Relaxed surfaces of AgTe3PbBi (P3m1)

Miller indices refer to the conventional cell with roughly a = 4.4 Å, c = 10.9 Å. A slab's termination, or an adsorbate's site, needn't be the most stable one. Unless it was free, the lattice is the bulk crystal's, which may come from another functional.

A (11-20) slab (4 Ag, 4 Bi, 4 Pb and 12 Te atoms), relaxed in r2SCAN with the first 12 atoms held:
24
Lattice="7.733 0 0 0 10.962 0 0 0 21.1569" pbc="T T F"
Te 2.578 1.574 9.462
Pb 5.155 3.366 9.462
Te 0 5.595 9.462
Bi 2.578 7.425 9.462
Te 5.155 9.263 9.462
Ag 0 10.935 9.462
Te 6.444 1.574 11.695
Pb 1.289 3.366 11.695
Te 3.866 5.595 11.695
Bi 6.444 7.425 11.695
Te 1.289 9.263 11.695
Ag 3.866 10.935 11.695
Te 6.306 1.58 7.337
Pb 1.077 3.285 7.437
Te 3.876 5.614 7.391
Bi 6.327 7.349 7.521
Te 1.368 9.282 7.485
Ag 3.787 10.865 7.518
Bi 2.46 7.349 13.636
Ag 7.654 10.865 13.639
Pb 4.944 3.285 13.72
Te 5.235 9.282 13.672
Te 2.439 1.58 13.82
Te 0.01 5.614 13.766

A (11-20) slab with O added as an adsorbate (4 Ag, 4 Bi, 1 O, 4 Pb and 12 Te atoms, net moment 1.6 μB), relaxed in r2SCAN with the first 12 atoms held:
25
Lattice="7.733 0 0 0 10.962 0 0 0 21.1569" pbc="T T F"
Te 6.306 1.58 6.087
Te 3.876 5.614 6.141
Pb 1.077 3.285 6.187
Te 1.368 9.282 6.235
Bi 6.327 7.349 6.271
Ag 3.787 10.865 6.268
Te 2.578 1.574 8.212
Pb 5.155 3.366 8.212
Te 0 5.595 8.212
Bi 2.578 7.425 8.212
Te 5.155 9.263 8.212
Ag 0 10.935 8.212
Te 6.396 1.522 10.344
Te 1.377 9.233 10.472
Pb 1.149 3.265 10.698
Te 3.966 5.5 10.695
Bi 6.591 7.559 10.916
Ag 3.387 10.572 12.066
Ag 7.635 0.086 12.482
Te 0.02 5.496 12.726
Bi 2.723 6.772 13.048
Te 2.072 1.761 13.141
Te 5.572 9.279 13.067
Pb 4.582 3.671 13.228
O 3.513 5.275 14.182

A (11-20) slab with O2H added as an adsorbate (4 Ag, 4 Bi, 1 H, 2 O, 4 Pb and 12 Te atoms, net moment 0.6 μB), relaxed in r2SCAN with the first 12 atoms held:
27
Lattice="7.733 0 0 0 10.962 0 0 0 21.1569" pbc="T T F"
Te 6.306 1.58 6.087
Te 3.876 5.614 6.141
Pb 1.077 3.285 6.187
Te 1.368 9.282 6.235
Bi 6.327 7.349 6.271
Ag 3.787 10.865 6.268
Te 2.578 1.574 8.212
Pb 5.155 3.366 8.212
Te 0 5.595 8.212
Bi 2.578 7.425 8.212
Te 5.155 9.263 8.212
Ag 0 10.935 8.212
Te 6.433 1.536 10.426
Pb 1.244 3.296 10.739
Te 4.055 5.491 10.785
Te 1.609 9.085 10.771
Bi 6.699 7.554 10.926
Ag 4.286 0.224 11.953
Ag 0.05 10.911 12.408
Te 0.137 5.528 12.768
Bi 2.734 7.078 12.867
Pb 4.865 3.462 12.984
Te 2.273 1.71 13.085
Te 5.648 9.134 13.153
O 3.639 5.196 13.942
H 2.406 4.368 15.116
O 3.158 4.959 15.287

A (11-20) slab with O2H added as an adsorbate (4 Ag, 4 Bi, 1 H, 2 O, 4 Pb and 12 Te atoms), relaxed in r2SCAN with the first 12 atoms held:
27
Lattice="7.733 0 0 0 10.962 0 0 0 21.1569" pbc="T T F"
Te 6.306 1.58 6.087
Te 3.876 5.614 6.141
Pb 1.077 3.285 6.187
Te 1.368 9.282 6.235
Bi 6.327 7.349 6.271
Ag 3.787 10.865 6.268
Te 2.578 1.574 8.212
Pb 5.155 3.366 8.212
Te 0 5.595 8.212
Bi 2.578 7.425 8.212
Te 5.155 9.263 8.212
Ag 0 10.935 8.212
Te 1.474 9.261 10.526
Te 6.403 1.64 10.661
Pb 1.183 3.476 10.717
Te 3.978 5.53 10.781
Bi 6.359 7.47 10.932
Ag 3.503 10.888 11.896
Ag 7.719 10.942 12.54
Pb 4.984 3.396 12.725
Te 0.047 5.664 12.799
Bi 2.349 7.674 12.816
Te 5.371 9.245 13.041
Te 2.239 2.014 13.085
O 1.173 9.287 13.779
H 7.632 8.591 14.992
O 0.828 8.844 15.12
